Relaxed point defects in Mg2MnN2 (C2/m)

Each is one defect in a periodic cell, named by the atoms that it adds and removes. Nearby atoms may have rearranged, and its site needn't be the most stable one. Unless it was free, the lattice is the bulk crystal's, which may come from another functional.

One Mg vacancy (Mg31Mn16N32), relaxed in r2SCAN+rVV10:
79
Lattice="7.3471 -4.2393 5.6879 2.3694 8.4787 -5.6928 -2.4888 23.3164 -5.6904" pbc="T T T"
Mn -0.09 25.41 -7.939
N 2.982 23.317 -7.268
N 2.887 27.564 -7.287
Mg 2.791 21.194 -7.007
Mg 2.798 25.441 -6.994
N 5.648 27.565 -6.528
N 0.871 16.971 -6.299
N 0.859 21.212 -6.277
N 0.863 25.432 -6.279
Mg 0.907 14.859 -6.129
Mg 0.872 19.087 -6.124
Mg 0.964 23.321 -6.129
Mg 5.779 25.474 -6.075
Mg 3.832 14.871 -5.298
Mg 3.827 19.074 -5.339
Mg 3.824 23.32 -5.263
Mg -1.109 21.21 -5.177
N 3.864 12.759 -5.094
N 3.85 16.989 -5.062
N -1.039 19.063 -5.098
N 3.852 21.168 -5.065
Mg 1.925 12.792 -4.407
Mg 1.906 16.973 -4.396
Mg 6.798 19.073 -4.4
Mg 1.911 21.185 -4.381
Mg 6.748 23.259 -4.399
N 1.726 6.234 -4.101
N 1.731 10.751 -4.107
N 1.722 14.871 -4.105
N 6.584 16.971 -4.083
N 1.663 19.078 -4.126
N 6.576 21.161 -4.094
Mn 4.911 8.49 -3.496
Mn -0.022 10.628 -3.438
Mn 4.818 12.735 -3.427
Mn -0.076 14.853 -3.415
Mn 4.796 16.925 -3.383
Mn -0.107 19.075 -3.447
Mn 4.799 21.222 -3.39
Mn 2.4 6.301 -2.317
Mn 7.287 8.489 -2.273
Mn 2.406 10.677 -2.329
Mn 7.279 12.734 -2.297
Mn 2.386 14.862 -2.269
Mn 2.235 19.083 -2.274
Mn 7.25 16.975 -2.247
N 0.628 6.392 -1.595
N 5.514 8.488 -1.612
N 0.626 10.595 -1.607
N 5.465 12.727 -1.597
N 5.459 17.011 -1.546
N 5.468 21.155 -1.55
Mg 0.458 4.238 -1.312
Mg 5.295 6.384 -1.328
Mg 0.407 8.493 -1.337
Mg 5.302 10.601 -1.339
Mg 5.286 14.854 -1.31
Mg 5.268 19.084 -1.068
N 3.369 6.408 -0.635
N 8.237 8.497 -0.635
N 3.372 10.575 -0.642
N 3.345 14.828 -0.626
Mg 3.396 4.255 -0.43
Mg 8.28 6.339 -0.391
Mg 3.402 8.492 -0.374
Mg 3.4 12.703 -0.435
Mg 6.324 4.255 0.44
Mg 6.332 8.483 0.401
Mg 6.309 12.711 0.389
Mg 1.402 2.13 0.507
N 6.355 2.148 0.594
N 6.356 6.359 0.586
N 6.345 10.597 0.588
N 1.54 0.01 0.717
Mg 4.425 2.144 1.31
Mg 4.426 6.375 1.306
N 4.307 0.007 1.569
N 4.227 4.261 1.565
Mn 7.324 2.121 2.259
